Relaxed structures from a DFT study of the aqueous cleavage of the Si-N bond of Si(OH)3-NHCH3 (a cluster model of SiCN) by OH⁻; 3 further explicit waters

They can include metastable forms and fragments. Learned potentials proposed many of the starting structures.

The reactants' complex (1 C, 14 H, 1 N, 7 O and 1 Si atoms, charge -1, singlet), relaxed in B3LYP-D4 in a continuum of water:
24
pbc="F F F"
C 1.352 1.236 2.165
N 1.034 0.187 1.188
Si 1.175 0.475 -0.529
O 0.759 -0.816 -1.352
O 0.271 1.837 -0.83
O 2.728 0.934 -0.938
O -2.404 1.025 -0.718
O -1.64 -0.643 1.385
O -1.419 -0.52 -2.822
O -0.698 -2.727 -0.27
H 2.426 1.501 2.192
H 1.056 0.921 3.178
H 0.79 2.15 1.922
H 1.449 -0.703 1.471
H -0.565 -0.655 -2.301
H -0.702 1.696 -0.761
H 3.084 1.716 -0.491
H -2.253 0.432 0.057
H -1.506 -1.48 0.887
H -0.709 -0.277 1.397
H -1.806 -1.403 -2.906
H -2.215 0.452 -1.498
H -0.089 -2.023 -0.66
H -0.118 -3.316 0.234

The products' complex (1 C, 14 H, 1 N, 7 O and 1 Si atoms, charge -1, singlet), relaxed in B3LYP-D4 in a continuum of water:
24
pbc="F F F"
C -1.146 -1.89 0.253
N -1.418 -1.588 -1.159
Si -0.088 1.849 -0.681
O -0.759 2.353 0.755
O 0.099 3.258 -1.556
O -1.211 1.06 -1.588
O 1.256 1.024 -0.458
O 1.947 -0.011 1.802
O 1.846 -1.02 -2.001
O -0.45 0.614 2.89
H -0.135 -1.547 0.512
H -1.858 -1.342 0.889
H -1.221 -2.964 0.496
H -0.751 -2.076 -1.76
H -0.681 1.735 1.52
H 0.702 3.911 -1.174
H -1.291 0.055 -1.442
H -2.344 -1.931 -1.424
H 2.069 -0.957 1.634
H 1.689 0.39 0.899
H 1.618 -0.219 -1.43
H 2.749 -0.857 -2.306
H -1.057 -0.13 2.757
H 0.433 0.284 2.571

An intermediate (1 C, 14 H, 1 N, 7 O and 1 Si atoms, charge -1, singlet), relaxed in B3LYP-D4 in a continuum of water:
24
pbc="F F F"
C 0.548 -0.835 2.193
N 0.352 -0.664 0.752
Si -1.223 -0.593 -0.054
O -1.801 0.817 -0.841
O -2.169 -2.01 -0.128
O -0.37 -1.01 -1.581
O -2.092 -0.063 1.384
O 1.862 1.535 0.102
O 0.029 2.72 -1.644
O 2.179 -0.251 -2.16
H 0.065 -1.743 2.602
H 0.15 0.029 2.745
H 1.624 -0.903 2.417
H 0.997 -1.264 0.241
H -2.418 1.304 -0.275
H -1.884 -2.59 -0.849
H -0.898 -0.795 -2.363
H -2.164 -0.741 2.068
H 1.265 0.771 0.392
H 2.251 1.896 0.912
H -0.664 2.052 -1.429
H 0.762 2.454 -1.048
H 1.247 -0.533 -1.966
H 2.353 0.417 -1.472

An intermediate (1 C, 14 H, 1 N, 7 O and 1 Si atoms, charge -1, singlet), relaxed in B3LYP-D4 in a continuum of water:
24
pbc="F F F"
C 0.312 2.968 -0.424
N 0.192 1.804 -1.326
Si -1.006 0.257 -0.794
O -0.04 0.139 0.562
O -2.059 -1.057 -0.402
O -0.449 -0.397 -2.249
O -2.242 1.396 -0.903
O 1.644 -3.122 1.55
O 2.563 -0.785 0.297
O -0.704 -2.065 1.736
H 0.991 3.723 -0.847
H -0.677 3.417 -0.276
H 0.701 2.636 0.546
H 1.124 1.413 -1.489
H -0.277 -0.673 1.134
H -1.732 -1.568 0.381
H -0.822 -1.276 -2.405
H 2.371 -1.65 0.726
H -3.097 1.014 -0.66
H 2.008 -3.246 2.439
H 1.688 -0.336 0.333
H -0.122 2.127 -2.246
H 0.706 -2.729 1.691
H -1.074 -1.994 2.628

An intermediate (1 C, 14 H, 1 N, 7 O and 1 Si atoms, charge -1, singlet), relaxed in B3LYP-D4 in a continuum of water:
24
pbc="F F F"
C 1.898 0.165 -1.549
N 1.838 0.393 -0.094
Si 0.013 0.913 0.755
O -0.639 -0.45 0.166
O 0.207 2.306 -0.188
O 0.937 0.84 2.178
O -1.686 -0.391 -2.247
O -2.899 -1.141 1.256
O -1.409 1.577 1.554
O 0.663 -2.71 0.239
H 1.601 1.082 -2.075
H 2.911 -0.12 -1.869
H 1.2 -0.636 -1.821
H 2.14 -0.458 0.388
H -2.086 0.9 1.707
H -0.542 2.907 -0.075
H 0.409 1.1 2.945
H -1.261 -0.396 -1.333
H -2.026 -0.899 0.798
H -3.582 -0.989 0.586
H 2.521 1.108 0.165
H -0.947 -0.246 -2.856
H 0.165 -1.829 0.224
H 0.572 -3.029 1.148
